Relaxed structures from a DFT study of N(CH3)2 adsorbed on Si-terminated Mo5Si3(110)

They can include metastable forms and reference structures, such as a clean host or a free molecule. Learned potentials proposed many of the starting structures, and made any amorphous part.

A slab (C2H6Mo30NSi24), relaxed in rev-vdW-DF2 with the first 21 atoms held:
63
Lattice="10.0396 0 0 -0.743 10.012 0 0 0 22.5" pbc="T T F"
Si 9.141 0.834 6
Si 7.344 2.503 6
Si 5.547 4.172 6
Si 3.75 5.84 6
Si 1.953 7.509 6
Si 0.156 9.178 6
Mo 6.842 0.161 7.01
Mo 1.4 1.508 7.01
Mo 3.248 3.498 7.01
Mo 7.846 4.845 7.01
Mo -0.346 6.835 7.01
Mo 4.251 8.183 7.01
Si 4.121 0.834 7.129
Si 0.527 4.172 7.129
Si 6.973 7.509 7.129
Mo 8.93 2.409 8.058
Mo 5.758 2.597 8.058
Mo 5.335 5.746 8.058
Mo 2.164 5.935 8.058
Mo 1.741 9.083 8.058
Mo 8.61 9.272 8.058
Mo 5.001 0.017 9.429
Si 0.773 0.831 9.385
Si 7.47 0.838 9.385
Mo 3.241 1.652 9.429
Mo 1.415 3.347 9.396
Si 3.877 4.174 9.385
Si 7.226 4.178 9.406
Mo -0.365 5 9.443
Mo 7.864 6.681 9.443
Si 0.273 7.503 9.406
Si 3.622 7.507 9.385
Mo 6.084 8.334 9.395
Mo 8.926 2.445 10.744
Mo 5.758 2.597 10.732
Mo 5.372 5.745 10.743
Mo 2.127 5.936 10.744
Mo 1.741 9.084 10.732
Mo 8.613 9.236 10.743
Mo 6.83 0.158 11.734
Mo 1.412 1.511 11.734
Mo 3.247 3.486 11.734
Si 0.604 4.1 11.734
Si 6.895 7.581 11.733
Mo 4.253 8.194 11.734
Si 4.121 0.834 11.842
Mo 7.882 4.884 11.932
Mo -0.383 6.797 11.932
Si 9.141 0.835 12.743
Si 3.75 5.84 12.743
Si 7.341 2.483 12.776
Si 5.527 4.168 12.776
Si 1.972 7.513 12.776
Si 0.158 9.198 12.776
N 8.768 5.841 13.684
H 7.206 7.277 14.046
H 0.289 4.404 14.051
C 9.624 5.049 14.593
C 7.91 6.634 14.591
H 8.997 4.403 15.233
H 0.173 5.726 15.238
H 7.322 5.958 15.237
H 8.537 7.281 15.23

A slab (C2H6Mo30NSi24), relaxed in rev-vdW-DF2 with the first 21 atoms held:
63
Lattice="10.0396 0 0 -0.743 10.012 0 0 0 22.5" pbc="T T F"
Si 9.141 0.834 6
Si 7.344 2.503 6
Si 5.547 4.172 6
Si 3.75 5.84 6
Si 1.953 7.509 6
Si 0.156 9.178 6
Mo 6.842 0.161 7.01
Mo 1.4 1.508 7.01
Mo 3.248 3.498 7.01
Mo 7.846 4.845 7.01
Mo -0.346 6.835 7.01
Mo 4.251 8.183 7.01
Si 4.121 0.834 7.129
Si 0.527 4.172 7.129
Si 6.973 7.509 7.129
Mo 8.93 2.409 8.058
Mo 5.758 2.597 8.058
Mo 5.335 5.746 8.058
Mo 2.164 5.935 8.058
Mo 1.741 9.083 8.058
Mo 8.61 9.272 8.058
Mo 4.997 0.011 9.432
Si 0.765 0.841 9.384
Si 7.46 0.839 9.379
Mo 3.235 1.646 9.433
Mo 1.407 3.358 9.434
Si 3.878 4.164 9.379
Si 7.206 4.156 9.364
Mo -0.352 4.992 9.419
Mo 7.856 6.693 9.419
Si 0.281 7.51 9.381
Si 3.633 7.5 9.384
Mo 6.096 8.326 9.434
Mo 8.956 2.415 10.714
Mo 5.34 5.772 10.714
Mo 2.156 5.919 10.746
Mo 1.754 9.097 10.727
Mo 8.594 9.263 10.746
Mo 5.724 2.561 10.761
Mo 6.828 0.122 11.723
Mo 1.401 1.513 11.749
Mo 3.211 3.481 11.723
Mo 7.878 4.879 11.672
Mo -0.348 6.834 11.74
Mo 4.256 8.184 11.749
Si 4.114 0.827 11.835
Si 0.515 4.176 11.844
Si 6.978 7.497 11.844
Si 7.33 2.507 12.737
Si 5.553 4.159 12.737
Si 9.114 0.843 12.786
Si 3.761 5.814 12.787
Si 1.958 7.515 12.764
Si 0.161 9.183 12.764
H 4.863 1.641 14.312
N 6.311 3.191 14.27
H 7.734 4.719 14.656
C 5.44 2.256 15.014
C 7.088 4.027 15.216
H 6.057 1.596 15.644
H 4.743 2.824 15.65
H 7.715 3.382 15.852
H 6.4 4.608 15.851
